Relaxed structures from a DFT study of an adlayer of CH3 on Mo(321)

They can include metastable forms and reference structures, such as a clean host or a free molecule. Learned potentials proposed many of the starting structures, and made any amorphous part.

A slab (C6H18Mo66), relaxed in rev-vdW-DF2 with the first 30 atoms held:
90
Lattice="9.9571 0 0 -1.9914 11.1768 0 0 0 25" pbc="T T F"
Mo 0 0 6
Mo 7.966 1.863 6
Mo 5.974 3.726 6
Mo 3.983 5.588 6
Mo 1.991 7.451 6
Mo 0 9.314 6
Mo 2.987 0.532 6.841
Mo 0.996 2.395 6.841
Mo 8.961 4.258 6.841
Mo 6.97 6.121 6.841
Mo 4.978 7.983 6.841
Mo 2.987 9.846 6.841
Mo 5.974 1.065 7.683
Mo 3.983 2.927 7.683
Mo 1.991 4.79 7.683
Mo 0 6.653 7.683
Mo 7.966 8.516 7.683
Mo 5.974 10.379 7.683
Mo 8.961 1.597 8.525
Mo 6.97 3.46 8.525
Mo 4.978 5.322 8.525
Mo 2.987 7.185 8.525
Mo 0.996 9.048 8.525
Mo -0.996 10.911 8.525
Mo 3.983 0.266 9.366
Mo 1.991 2.129 9.366
Mo 0 3.992 9.366
Mo 7.966 5.854 9.366
Mo 5.974 7.717 9.366
Mo 3.983 9.58 9.366
Mo 6.982 0.806 10.209
Mo 4.991 2.671 10.22
Mo 2.994 4.534 10.23
Mo 1.025 6.388 10.225
Mo -0.972 8.246 10.22
Mo 6.987 10.112 10.211
Mo 0.027 1.321 11.044
Mo 7.988 3.173 11.064
Mo 6.007 5.048 11.053
Mo 4.023 6.905 11.076
Mo 2.038 8.766 11.067
Mo 0.036 10.623 11.069
Mo 4.98 0.01 11.847
Mo 2.995 1.851 11.906
Mo 0.989 3.724 11.872
Mo -0.959 5.579 11.894
Mo 7.006 7.449 11.899
Mo 4.994 9.322 11.896
Mo 7.973 0.519 12.742
Mo 3.989 4.204 12.745
Mo 7.961 9.821 12.747
Mo 5.96 2.371 12.764
Mo 2.029 6.119 12.829
Mo 0.029 7.965 12.769
Mo 1.005 1.115 13.516
Mo 8.961 2.912 13.503
Mo 6.949 4.831 13.498
Mo 4.993 6.65 13.482
Mo 3.054 8.641 13.503
Mo 1.004 10.39 13.5
Mo -0.086 5.239 14.229
Mo 3.956 1.558 14.266
Mo 1.991 3.467 14.3
Mo 7.9 7.253 14.268
Mo 6.009 9.113 14.347
Mo 4.046 10.927 14.309
C 3.159 6.908 14.957
H 2.315 6.166 15.091
C 2.085 0.005 15.441
C 8.164 3.908 15.428
H 4.048 6.41 15.444
H 1.039 0.396 15.614
H 2.883 7.77 15.619
H 7.105 4.217 15.655
H 0.037 10.113 15.739
H 8.249 2.881 15.845
C 3.278 3.022 16.064
H 8.807 4.551 16.096
C 5.357 10.589 16.12
H 2.716 0.515 16.193
H 7.056 0.497 16.163
H 3.591 4.067 16.25
C 7.021 7.972 16.214
H 4.226 2.438 16.255
H 6.442 10.626 16.324
H 7.29 6.912 16.453
H 5.995 8.066 16.615
H 2.567 2.707 16.85
H 7.688 8.621 16.806
H 4.853 10.081 16.959

A slab (C8H24Mo66), relaxed in rev-vdW-DF2 with the first 30 atoms held:
98
Lattice="9.9571 0 0 -1.9914 11.1768 0 0 0 25" pbc="T T F"
Mo 0 0 6
Mo 7.966 1.863 6
Mo 5.974 3.726 6
Mo 3.983 5.588 6
Mo 1.991 7.451 6
Mo 0 9.314 6
Mo 2.987 0.532 6.841
Mo 0.996 2.395 6.841
Mo 8.961 4.258 6.841
Mo 6.97 6.121 6.841
Mo 4.978 7.983 6.841
Mo 2.987 9.846 6.841
Mo 5.974 1.065 7.683
Mo 3.983 2.927 7.683
Mo 1.991 4.79 7.683
Mo 0 6.653 7.683
Mo 7.966 8.516 7.683
Mo 5.974 10.379 7.683
Mo 8.961 1.597 8.525
Mo 6.97 3.46 8.525
Mo 4.978 5.322 8.525
Mo 2.987 7.185 8.525
Mo 0.996 9.048 8.525
Mo -0.996 10.911 8.525
Mo 3.983 0.266 9.366
Mo 1.991 2.129 9.366
Mo 0 3.992 9.366
Mo 7.966 5.854 9.366
Mo 5.974 7.717 9.366
Mo 3.983 9.58 9.366
Mo 6.979 0.81 10.222
Mo 5.002 2.67 10.214
Mo 2.993 4.532 10.231
Mo 1.02 6.391 10.216
Mo -0.986 8.264 10.232
Mo 6.991 10.113 10.22
Mo 0.04 1.308 11.06
Mo 7.995 3.182 11.063
Mo 6.017 5.035 11.061
Mo 4.014 6.903 11.066
Mo 2.03 8.757 11.066
Mo 0.03 10.631 11.064
Mo 4.99 0.005 11.824
Mo 3.006 1.856 11.9
Mo 1.004 3.75 11.868
Mo -0.979 5.592 11.891
Mo 6.985 7.472 11.876
Mo 4.995 9.307 11.887
Mo 7.957 0.462 12.727
Mo 3.985 4.196 12.726
Mo 0.008 7.918 12.723
Mo 5.961 2.349 12.824
Mo 1.973 6.06 12.844
Mo 7.953 9.802 12.846
Mo 0.985 1.17 13.479
Mo 8.933 2.917 13.454
Mo 6.983 4.892 13.492
Mo 4.957 6.638 13.455
Mo 3.009 8.611 13.491
Mo 0.977 10.373 13.485
Mo 3.952 1.531 14.251
Mo -0.052 5.322 14.348
Mo 3.978 10.849 14.294
Mo 1.908 3.405 14.372
Mo 7.878 7.139 14.36
Mo 5.931 9.037 14.362
C 7.121 3.156 14.951
C 3.165 6.875 14.968
C -0.852 10.645 14.98
H 6.309 2.385 15.067
H 2.374 6.093 15.103
H -1.639 9.861 15.125
H 8.018 2.668 15.43
H 4.076 6.402 15.435
H 0.072 10.218 15.471
H 0.83 0.326 15.629
H 6.824 3.996 15.631
H 2.876 7.724 15.639
C -0.422 6.905 16.01
H -0.621 7.998 15.954
C 3.367 2.825 16.083
H 0.683 6.874 16.061
C 5.3 10.518 16.123
H 6.959 0.415 16.156
H 4.396 2.37 16.186
C 0.645 4.049 16.207
C 6.63 7.786 16.217
H 3.556 3.897 16.285
H -0.426 4.33 16.348
H 6.834 6.706 16.403
H 5.547 7.873 16.431
H 6.377 10.592 16.358
H 0.648 2.969 16.45
H 2.793 2.402 16.923
H 1.217 4.59 16.979
H -0.817 6.541 16.972
H 7.172 8.371 16.979
H 4.795 10.012 16.962

A slab (C8H24Mo66), relaxed in rev-vdW-DF2 with the first 30 atoms held:
98
Lattice="9.9571 0 0 -1.9914 11.1768 0 0 0 25" pbc="T T F"
Mo 0 0 6
Mo 7.966 1.863 6
Mo 5.974 3.726 6
Mo 3.983 5.588 6
Mo 1.991 7.451 6
Mo 0 9.314 6
Mo 2.987 0.532 6.841
Mo 0.996 2.395 6.841
Mo 8.961 4.258 6.841
Mo 6.97 6.121 6.841
Mo 4.978 7.983 6.841
Mo 2.987 9.846 6.841
Mo 5.974 1.065 7.683
Mo 3.983 2.927 7.683
Mo 1.991 4.79 7.683
Mo 0 6.653 7.683
Mo 7.966 8.516 7.683
Mo 5.974 10.379 7.683
Mo 8.961 1.597 8.525
Mo 6.97 3.46 8.525
Mo 4.978 5.322 8.525
Mo 2.987 7.185 8.525
Mo 0.996 9.048 8.525
Mo -0.996 10.911 8.525
Mo 3.983 0.266 9.366
Mo 1.991 2.129 9.366
Mo 0 3.992 9.366
Mo 7.966 5.854 9.366
Mo 5.974 7.717 9.366
Mo 3.983 9.58 9.366
Mo 6.974 0.812 10.222
Mo 4.997 2.661 10.223
Mo 2.999 4.535 10.239
Mo 1.024 6.387 10.223
Mo -0.981 8.256 10.224
Mo 6.993 10.12 10.205
Mo 0.037 1.317 11.051
Mo 7.992 3.187 11.06
Mo 6.016 5.032 11.066
Mo 4.019 6.903 11.069
Mo 2.034 8.75 11.061
Mo 0.033 10.629 11.058
Mo 4.972 0.014 11.871
Mo 2.991 1.871 11.887
Mo 1.001 3.737 11.88
Mo -0.98 5.602 11.895
Mo 6.982 7.471 11.862
Mo 4.985 9.317 11.886
Mo 7.961 0.468 12.707
Mo 3.972 4.183 12.739
Mo 0.007 7.959 12.729
Mo 5.948 2.342 12.835
Mo 1.971 6.066 12.847
Mo 7.939 9.799 12.783
Mo 0.965 1.117 13.446
Mo 8.926 2.912 13.445
Mo 0.97 10.388 13.431
Mo 6.986 4.889 13.484
Mo 4.975 6.644 13.451
Mo 3.022 8.615 13.489
Mo -0.059 5.339 14.347
Mo 5.982 9.091 14.338
Mo 3.889 1.549 14.357
Mo 1.868 3.39 14.365
Mo 7.901 7.189 14.356
Mo 3.911 10.861 14.361
C 7.127 3.156 14.946
C 3.177 6.886 14.959
H 6.316 2.385 15.056
H 2.383 6.108 15.095
H 8.023 2.671 15.429
H 4.089 6.417 15.431
H 6.831 3.999 15.623
H 2.886 7.736 15.628
H -0.61 8.027 15.928
H 7.385 0.56 16.006
C 3.488 3.092 16.037
H 3.308 4.189 16.005
C -0.424 6.929 16.001
H 0.682 6.888 16.047
C 5.547 10.638 16.006
H 6.661 10.563 15.984
H 4.593 3.04 16.1
C 4.6 0.262 16.189
C 0.617 4.071 16.203
C 6.644 7.827 16.206
H 3.497 0.381 16.316
H 0.732 2.984 16.412
H -0.467 4.245 16.381
H 6.801 6.741 16.398
H 5.561 7.959 16.405
H 2.756 10.356 16.393
H 5.094 0.837 16.989
H 3.075 2.707 16.983
H 1.168 4.635 16.973
H -0.82 6.574 16.965
H 7.198 8.397 16.968
H 5.185 10.242 16.968

A slab (C8H24Mo66), relaxed in rev-vdW-DF2 with the first 30 atoms held:
98
Lattice="9.9571 0 0 -1.9914 11.1768 0 0 0 25" pbc="T T F"
Mo 0 0 6
Mo 7.966 1.863 6
Mo 5.974 3.726 6
Mo 3.983 5.588 6
Mo 1.991 7.451 6
Mo 0 9.314 6
Mo 2.987 0.532 6.841
Mo 0.996 2.395 6.841
Mo 8.961 4.258 6.841
Mo 6.97 6.121 6.841
Mo 4.978 7.983 6.841
Mo 2.987 9.846 6.841
Mo 5.974 1.065 7.683
Mo 3.983 2.927 7.683
Mo 1.991 4.79 7.683
Mo 0 6.653 7.683
Mo 7.966 8.516 7.683
Mo 5.974 10.379 7.683
Mo 8.961 1.597 8.525
Mo 6.97 3.46 8.525
Mo 4.978 5.322 8.525
Mo 2.987 7.185 8.525
Mo 0.996 9.048 8.525
Mo -0.996 10.911 8.525
Mo 3.983 0.266 9.366
Mo 1.991 2.129 9.366
Mo 0 3.992 9.366
Mo 7.966 5.854 9.366
Mo 5.974 7.717 9.366
Mo 3.983 9.58 9.366
Mo 6.992 0.798 10.215
Mo 4.986 2.673 10.232
Mo 3.01 4.524 10.218
Mo 1.002 6.401 10.23
Mo -0.971 8.255 10.212
Mo 6.977 10.13 10.227
Mo 0.033 1.316 11.066
Mo 8.007 3.168 11.063
Mo 6.003 5.039 11.057
Mo 4.018 6.892 11.062
Mo 2.029 8.773 11.068
Mo 0.039 10.622 11.061
Mo 4.993 0.003 11.891
Mo 2.997 1.881 11.872
Mo 1.011 3.726 11.894
Mo -0.984 5.609 11.864
Mo 6.985 7.443 11.851
Mo 5 9.326 11.891
Mo 5.973 2.328 12.723
Mo 1.988 6.055 12.723
Mo 7.962 9.764 12.732
Mo 7.949 0.502 12.846
Mo 3.962 4.205 12.847
Mo -0.008 7.944 12.835
Mo 0.967 1.046 13.457
Mo 8.977 3.031 13.492
Mo 6.946 4.767 13.454
Mo 4.987 6.742 13.481
Mo 2.947 8.496 13.473
Mo 1.009 10.482 13.481
Mo 1.93 3.464 14.35
Mo 7.924 7.14 14.289
Mo 5.925 8.976 14.266
Mo 3.896 1.547 14.362
Mo -0.073 5.284 14.362
Mo 3.928 10.905 14.354
C 9.119 1.289 14.946
C 5.144 5.027 14.968
C 1.135 8.777 14.98
H 8.314 0.52 15.069
H 4.36 4.24 15.105
H 0.316 8.026 15.113
H 0.055 0.798 15.429
H 6.065 4.573 15.438
H 2.04 8.295 15.453
H 8.829 2.142 15.614
H 4.845 5.875 15.635
H 0.859 9.631 15.646
C 5.531 1.26 16.035
H 5.231 2.334 16.008
C 1.53 5.015 16.038
H 1.389 6.116 16.005
H 6.631 1.334 16.102
H 2.632 4.923 16.107
C 2.616 2.18 16.204
C 8.656 6.151 16.216
C 4.906 9.768 16.174
H 5.328 8.735 16.348
H 2.755 1.096 16.41
H 1.528 2.329 16.375
H 7.581 6.439 16.384
H 8.701 5.118 16.613
H 3.886 9.682 16.592
H 5.485 10.445 16.824
H -0.701 6.804 16.872
H 5.15 0.843 16.981
H 3.15 2.75 16.981
H 1.101 4.641 16.981

A slab (C8H24Mo66), relaxed in rev-vdW-DF2 with the first 30 atoms held:
98
Lattice="9.9571 0 0 -1.9914 11.1768 0 0 0 25" pbc="T T F"
Mo 0 0 6
Mo 7.966 1.863 6
Mo 5.974 3.726 6
Mo 3.983 5.588 6
Mo 1.991 7.451 6
Mo 0 9.314 6
Mo 2.987 0.532 6.841
Mo 0.996 2.395 6.841
Mo 8.961 4.258 6.841
Mo 6.97 6.121 6.841
Mo 4.978 7.983 6.841
Mo 2.987 9.846 6.841
Mo 5.974 1.065 7.683
Mo 3.983 2.927 7.683
Mo 1.991 4.79 7.683
Mo 0 6.653 7.683
Mo 7.966 8.516 7.683
Mo 5.974 10.379 7.683
Mo 8.961 1.597 8.525
Mo 6.97 3.46 8.525
Mo 4.978 5.322 8.525
Mo 2.987 7.185 8.525
Mo 0.996 9.048 8.525
Mo -0.996 10.911 8.525
Mo 3.983 0.266 9.366
Mo 1.991 2.129 9.366
Mo 0 3.992 9.366
Mo 7.966 5.854 9.366
Mo 5.974 7.717 9.366
Mo 3.983 9.58 9.366
Mo 6.978 0.812 10.222
Mo 4.999 2.662 10.223
Mo 3 4.529 10.239
Mo 1.023 6.387 10.22
Mo -0.981 8.255 10.225
Mo 6.99 10.119 10.208
Mo 0.022 10.623 11.036
Mo 0.038 1.317 11.055
Mo 7.994 3.185 11.063
Mo 6.019 5.034 11.064
Mo 4.022 6.905 11.063
Mo 2.026 8.756 11.062
Mo 4.971 0.005 11.851
Mo 2.996 1.851 11.902
Mo 1.005 3.741 11.876
Mo -0.976 5.6 11.895
Mo 6.988 7.476 11.87
Mo 4.988 9.318 11.888
Mo 7.966 0.466 12.718
Mo 3.983 4.192 12.735
Mo 0.018 7.962 12.734
Mo 5.959 2.34 12.834
Mo 1.976 6.061 12.836
Mo 7.948 9.807 12.788
Mo 0.955 1.124 13.442
Mo 4.986 6.64 13.45
Mo 8.932 2.918 13.456
Mo 6.995 4.891 13.488
Mo 3.046 8.562 13.473
Mo 1.006 10.378 13.492
Mo 3.888 1.528 14.295
Mo -0.051 5.335 14.347
Mo 3.919 10.823 14.332
Mo 1.889 3.385 14.372
Mo 7.911 7.192 14.354
Mo 5.974 9.096 14.35
C 7.118 3.154 14.94
H 6.295 2.385 15.036
C 3.195 6.873 14.984
H 2.413 6.087 15.121
H 8.002 2.66 15.435
H 4.123 6.39 15.414
H 6.811 3.993 15.616
H 2.931 7.701 15.687
H 1.055 10.082 15.654
C 1.819 10.913 15.761
H -0.598 8.031 15.923
C -0.405 6.934 15.999
H 0.701 6.895 16.04
H 7.159 0.515 16.096
H 4.477 2.6 16.137
C 3.423 2.98 16.066
H 3.554 4.077 16.141
C 5.412 10.603 16.067
H 6.524 10.61 16.104
C 0.636 4.065 16.201
C 6.655 7.843 16.207
H 2.708 10.386 16.199
H 0.68 2.979 16.429
H -0.441 4.306 16.36
H 6.86 6.761 16.384
H 5.573 7.925 16.428
H 3.413 0.353 16.586
H 2.911 2.619 16.972
H 1.205 4.613 16.971
H -0.797 6.582 16.966
H 7.203 8.425 16.964
H 5.034 10.147 16.996

A slab (C10H30Mo66), relaxed in rev-vdW-DF2 with the first 30 atoms held:
106
Lattice="9.9571 0 0 -1.9914 11.1768 0 0 0 25" pbc="T T F"
Mo 0 0 6
Mo 7.966 1.863 6
Mo 5.974 3.726 6
Mo 3.983 5.588 6
Mo 1.991 7.451 6
Mo 0 9.314 6
Mo 2.987 0.532 6.841
Mo 0.996 2.395 6.841
Mo 8.961 4.258 6.841
Mo 6.97 6.121 6.841
Mo 4.978 7.983 6.841
Mo 2.987 9.846 6.841
Mo 5.974 1.065 7.683
Mo 3.983 2.927 7.683
Mo 1.991 4.79 7.683
Mo 0 6.653 7.683
Mo 7.966 8.516 7.683
Mo 5.974 10.379 7.683
Mo 8.961 1.597 8.525
Mo 6.97 3.46 8.525
Mo 4.978 5.322 8.525
Mo 2.987 7.185 8.525
Mo 0.996 9.048 8.525
Mo -0.996 10.911 8.525
Mo 3.983 0.266 9.366
Mo 1.991 2.129 9.366
Mo 0 3.992 9.366
Mo 7.966 5.854 9.366
Mo 5.974 7.717 9.366
Mo 3.983 9.58 9.366
Mo 6.99 0.803 10.221
Mo 4.998 2.665 10.217
Mo 2.995 4.538 10.225
Mo 1.017 6.387 10.216
Mo -0.979 8.264 10.218
Mo 6.986 10.136 10.24
Mo 6.008 5.045 11.033
Mo 4.014 6.913 11.049
Mo 2.033 8.761 11.049
Mo 0.03 1.326 11.102
Mo 8.001 3.173 11.083
Mo 0.027 10.652 11.067
Mo 6.984 7.459 11.848
Mo 5.006 0.014 11.863
Mo 2.996 1.866 11.872
Mo 1.002 3.71 11.891
Mo -0.98 5.607 11.87
Mo 4.986 9.331 11.898
Mo 5.929 2.331 12.745
Mo 3.983 4.195 12.701
Mo 0.001 7.943 12.709
Mo 7.964 0.492 12.845
Mo 1.983 6.065 12.821
Mo 7.934 9.737 12.767
Mo 4.963 6.659 13.437
Mo 0.996 10.359 13.435
Mo 6.958 4.892 13.461
Mo 2.998 8.609 13.482
Mo 1.029 1.082 13.603
Mo 8.914 3.021 13.552
Mo 3.983 1.624 14.31
Mo 1.952 3.411 14.346
Mo -0.018 5.33 14.342
Mo 7.9 7.155 14.348
Mo 5.938 8.99 14.365
Mo 3.87 10.834 14.414
H 8.321 0.429 14.849
C 9.045 1.31 14.927
C 3.149 6.886 14.955
H 2.36 6.109 15.1
H 0.001 0.811 15.346
C 7.295 3.587 15.324
C -0.443 10.629 15.268
H 6.473 4.359 15.45
H 4.064 6.425 15.423
H 0.41 9.883 15.373
H -1.334 9.995 15.434
H 6.79 2.628 15.52
H 2.861 7.741 15.62
H 8.683 1.851 15.813
H 4.753 3.072 15.916
C 3.653 3.24 15.939
H 3.585 4.343 15.887
C -0.442 6.9 16.01
H -0.668 7.989 15.982
H 1.677 0.108 16.147
H 0.664 6.892 16.058
C 4.611 0.37 16.212
H 7.977 3.806 16.159
C 0.838 4.136 16.23
C 6.621 7.607 16.209
C 5.223 10.26 16.228
H 3.56 0.718 16.322
H 6.795 6.517 16.344
H 5.537 7.712 16.4
H 6.311 10.067 16.367
H 7.132 0.153 16.487
H 0.952 3.059 16.483
H -0.214 4.349 16.495
H 2.552 10.476 16.491
H 3.285 2.911 16.924
H 1.464 4.717 16.926
H 5.189 0.903 16.984
H -0.831 6.51 16.964
H 7.152 8.138 17.016
H 4.69 9.689 17.003

A slab (C10H30Mo66), relaxed in rev-vdW-DF2 with the first 30 atoms held:
106
Lattice="9.9571 0 0 -1.9914 11.1768 0 0 0 25" pbc="T T F"
Mo 0 0 6
Mo 7.966 1.863 6
Mo 5.974 3.726 6
Mo 3.983 5.588 6
Mo 1.991 7.451 6
Mo 0 9.314 6
Mo 2.987 0.532 6.841
Mo 0.996 2.395 6.841
Mo 8.961 4.258 6.841
Mo 6.97 6.121 6.841
Mo 4.978 7.983 6.841
Mo 2.987 9.846 6.841
Mo 5.974 1.065 7.683
Mo 3.983 2.927 7.683
Mo 1.991 4.79 7.683
Mo 0 6.653 7.683
Mo 7.966 8.516 7.683
Mo 5.974 10.379 7.683
Mo 8.961 1.597 8.525
Mo 6.97 3.46 8.525
Mo 4.978 5.322 8.525
Mo 2.987 7.185 8.525
Mo 0.996 9.048 8.525
Mo -0.996 10.911 8.525
Mo 3.983 0.266 9.366
Mo 1.991 2.129 9.366
Mo 0 3.992 9.366
Mo 7.966 5.854 9.366
Mo 5.974 7.717 9.366
Mo 3.983 9.58 9.366
Mo 6.988 0.801 10.222
Mo 5.004 2.676 10.22
Mo 3.003 4.542 10.223
Mo 1.008 6.397 10.212
Mo -0.995 8.264 10.231
Mo 6.992 10.106 10.226
Mo 0.041 1.311 11.05
Mo 2.025 8.77 11.03
Mo 7.99 3.199 11.066
Mo 6.003 5.061 11.104
Mo 4.02 6.921 11.072
Mo 0.033 10.634 11.05
Mo 0.999 3.741 11.847
Mo 4.993 0.006 11.853
Mo 2.995 1.877 11.876
Mo -0.995 5.587 11.885
Mo 6.967 7.436 11.921
Mo 4.993 9.306 11.885
Mo 7.96 0.502 12.71
Mo 3.962 4.239 12.724
Mo 1.958 6.075 12.734
Mo -0.003 7.932 12.714
Mo 5.927 2.347 12.758
Mo 7.95 9.811 12.832
Mo 8.969 2.918 13.441
Mo 0.989 10.38 13.429
Mo 1.03 1.171 13.468
Mo 3.002 8.601 13.47
Mo 6.996 4.822 13.633
Mo 4.946 6.684 13.655
Mo 3.968 1.608 14.322
Mo 0.033 5.359 14.3
Mo 3.904 10.912 14.334
Mo 1.949 3.448 14.356
Mo 7.957 7.163 14.36
Mo 5.957 9.087 14.369
C -0.791 10.65 14.955
H -1.59 9.891 15.108
C 7.586 3.201 15.287
H 8.388 2.399 15.374
C 3.405 7.365 15.401
H 2.484 8.039 15.393
H 0.122 10.179 15.419
H 6.659 2.632 15.466
C 5.855 5.356 15.508
H 0.936 0.34 15.617
H 5.032 6.079 15.702
H 2.98 6.393 15.695
H 5.431 4.385 15.768
H 0.84 6.793 15.844
H 7.186 0.613 15.876
C -0.255 6.984 15.922
H -0.3 8.089 15.895
C 5.559 10.736 15.954
H 6.652 10.885 15.98
C 3.415 3.033 16.078
C 4.623 0.266 16.188
H 4.503 2.808 16.163
H 7.761 3.853 16.155
C 0.728 4.127 16.194
H 3.384 4.136 16.167
H 3.995 7.765 16.241
H 6.588 5.612 16.288
C 6.937 8.215 16.267
H 3.54 0.411 16.369
H -0.329 4.429 16.351
H 2.773 10.351 16.353
H 0.713 3.049 16.452
H 7.405 7.262 16.576
H 5.922 8.137 16.695
H 7.48 8.998 16.819
H 1.323 4.667 16.947
H -0.576 6.645 16.921
H 5.226 10.363 16.936
H 5.164 0.804 16.983
H 2.932 2.598 16.966

A slab (C10H30Mo66), relaxed in rev-vdW-DF2 with the first 30 atoms held:
106
Lattice="9.9571 0 0 -1.9914 11.1768 0 0 0 25" pbc="T T F"
Mo 0 0 6
Mo 7.966 1.863 6
Mo 5.974 3.726 6
Mo 3.983 5.588 6
Mo 1.991 7.451 6
Mo 0 9.314 6
Mo 2.987 0.532 6.841
Mo 0.996 2.395 6.841
Mo 8.961 4.258 6.841
Mo 6.97 6.121 6.841
Mo 4.978 7.983 6.841
Mo 2.987 9.846 6.841
Mo 5.974 1.065 7.683
Mo 3.983 2.927 7.683
Mo 1.991 4.79 7.683
Mo 0 6.653 7.683
Mo 7.966 8.516 7.683
Mo 5.974 10.379 7.683
Mo 8.961 1.597 8.525
Mo 6.97 3.46 8.525
Mo 4.978 5.322 8.525
Mo 2.987 7.185 8.525
Mo 0.996 9.048 8.525
Mo -0.996 10.911 8.525
Mo 3.983 0.266 9.366
Mo 1.991 2.129 9.366
Mo 0 3.992 9.366
Mo 7.966 5.854 9.366
Mo 5.974 7.717 9.366
Mo 3.983 9.58 9.366
Mo 6.991 0.803 10.221
Mo 4.998 2.664 10.217
Mo 2.995 4.538 10.225
Mo 1.017 6.387 10.216
Mo -0.979 8.265 10.218
Mo 6.986 10.136 10.24
Mo 6.008 5.045 11.033
Mo 4.014 6.913 11.049
Mo 2.033 8.761 11.049
Mo 0.03 1.326 11.102
Mo 8.001 3.174 11.084
Mo 0.027 10.653 11.067
Mo 6.984 7.459 11.848
Mo 5.006 0.014 11.863
Mo 2.997 1.866 11.872
Mo 1.002 3.71 11.891
Mo -0.98 5.608 11.87
Mo 4.986 9.331 11.898
Mo 5.929 2.331 12.744
Mo 3.983 4.196 12.7
Mo 0.001 7.943 12.708
Mo 7.964 0.492 12.845
Mo 1.984 6.066 12.821
Mo 7.933 9.737 12.767
Mo 4.963 6.659 13.437
Mo 0.996 10.36 13.436
Mo 6.958 4.892 13.462
Mo 2.998 8.609 13.482
Mo 1.029 1.083 13.603
Mo 8.915 3.021 13.552
Mo 3.983 1.625 14.309
Mo 1.952 3.413 14.347
Mo -0.019 5.331 14.341
Mo 7.9 7.155 14.348
Mo 5.938 8.99 14.365
Mo 3.871 10.835 14.414
H 8.316 0.434 14.85
C 9.046 1.31 14.928
C 3.15 6.885 14.955
H 2.362 6.108 15.101
H -0.001 0.806 15.347
C 7.294 3.588 15.326
C -0.439 10.634 15.271
H 4.067 6.426 15.421
H 0.414 9.888 15.376
H -1.33 10.002 15.442
H 6.792 2.628 15.523
H 6.471 4.358 15.45
H 2.863 7.741 15.62
H 8.69 1.855 15.814
H 4.753 3.074 15.918
C 3.653 3.241 15.94
H 3.584 4.345 15.888
C -0.441 6.903 16.009
H -0.667 7.992 15.979
H 1.685 0.116 16.148
H 0.665 6.896 16.055
C 4.615 0.373 16.213
H 7.977 3.809 16.16
C 0.839 4.138 16.23
C 6.622 7.606 16.209
C 5.225 10.26 16.228
H 3.564 0.719 16.324
H 6.798 6.516 16.347
H 5.538 7.71 16.4
H 6.313 10.067 16.365
H 7.134 0.153 16.489
H 0.95 3.06 16.482
H -0.213 4.354 16.494
H 2.557 10.479 16.492
H 3.283 2.911 16.923
H 1.466 4.717 16.927
H 5.194 0.906 16.983
H -0.827 6.514 16.965
H 7.152 8.138 17.015
H 4.694 9.688 17.004

A slab (C10H30Mo66), relaxed in rev-vdW-DF2 with the first 30 atoms held:
106
Lattice="9.9571 0 0 -1.9914 11.1768 0 0 0 25" pbc="T T F"
Mo 0 0 6
Mo 7.966 1.863 6
Mo 5.974 3.726 6
Mo 3.983 5.588 6
Mo 1.991 7.451 6
Mo 0 9.314 6
Mo 2.987 0.532 6.841
Mo 0.996 2.395 6.841
Mo 8.961 4.258 6.841
Mo 6.97 6.121 6.841
Mo 4.978 7.983 6.841
Mo 2.987 9.846 6.841
Mo 5.974 1.065 7.683
Mo 3.983 2.927 7.683
Mo 1.991 4.79 7.683
Mo 0 6.653 7.683
Mo 7.966 8.516 7.683
Mo 5.974 10.379 7.683
Mo 8.961 1.597 8.525
Mo 6.97 3.46 8.525
Mo 4.978 5.322 8.525
Mo 2.987 7.185 8.525
Mo 0.996 9.048 8.525
Mo -0.996 10.911 8.525
Mo 3.983 0.266 9.366
Mo 1.991 2.129 9.366
Mo 0 3.992 9.366
Mo 7.966 5.854 9.366
Mo 5.974 7.717 9.366
Mo 3.983 9.58 9.366
Mo 6.984 0.803 10.217
Mo 4.999 2.68 10.216
Mo 2.993 4.548 10.235
Mo 1.009 6.386 10.209
Mo -0.99 8.259 10.235
Mo 6.995 10.107 10.218
Mo 0.037 1.312 11.046
Mo 2.032 8.751 11.049
Mo 7.986 3.196 11.059
Mo 6.009 5.056 11.093
Mo 4.016 6.918 11.069
Mo 0.034 10.631 11.055
Mo 4.99 0.018 11.847
Mo 2.987 1.865 11.875
Mo 0.993 3.743 11.857
Mo -0.979 5.586 11.893
Mo 6.98 7.444 11.903
Mo 5.002 9.304 11.886
Mo 7.957 0.495 12.699
Mo 3.969 4.194 12.713
Mo 0 7.928 12.719
Mo 5.92 2.347 12.756
Mo 1.99 6.069 12.84
Mo 7.945 9.808 12.815
Mo 8.937 2.909 13.443
Mo 0.979 10.376 13.44
Mo 1.014 1.167 13.473
Mo 3.021 8.651 13.465
Mo 6.979 4.814 13.612
Mo 4.985 6.66 13.594
Mo 3.948 1.597 14.327
Mo -0.046 5.32 14.33
Mo 3.898 10.908 14.339
Mo 1.909 3.401 14.358
Mo 7.939 7.183 14.357
Mo 5.946 9.108 14.367
H 2.153 6.185 14.83
C 3.044 6.923 14.904
C -0.798 10.64 14.965
H -1.594 9.88 15.117
H 8.292 2.351 15.344
C 7.517 3.178 15.268
H 2.544 7.874 15.308
H 6.572 2.632 15.431
H 0.115 10.171 15.432
C 5.872 5.41 15.516
H 0.927 0.332 15.623
H 5.291 4.532 15.806
H 5.266 6.307 15.754
H 3.522 6.518 15.807
H 7.189 0.63 15.886
H -0.481 8.018 15.944
C -0.345 6.916 15.996
C 5.565 10.756 15.96
H 6.658 10.901 15.981
C 3.408 3.018 16.082
H 3.31 4.119 16.148
H 0.754 6.819 16.053
C 4.625 0.284 16.195
H 4.503 2.855 16.18
H 7.703 3.804 16.152
C 0.679 4.062 16.198
H 6.697 5.506 16.237
C 6.888 8.201 16.267
H 3.541 0.395 16.387
H 0.691 2.981 16.446
H -0.385 4.336 16.361
H 2.81 10.372 16.36
H 5.82 8.225 16.57
H 7.235 7.235 16.66
H 7.418 8.977 16.84
H 5.236 10.378 16.941
H 5.16 0.84 16.981
H 2.936 2.578 16.974
H 1.261 4.607 16.959
H -0.749 6.569 16.961
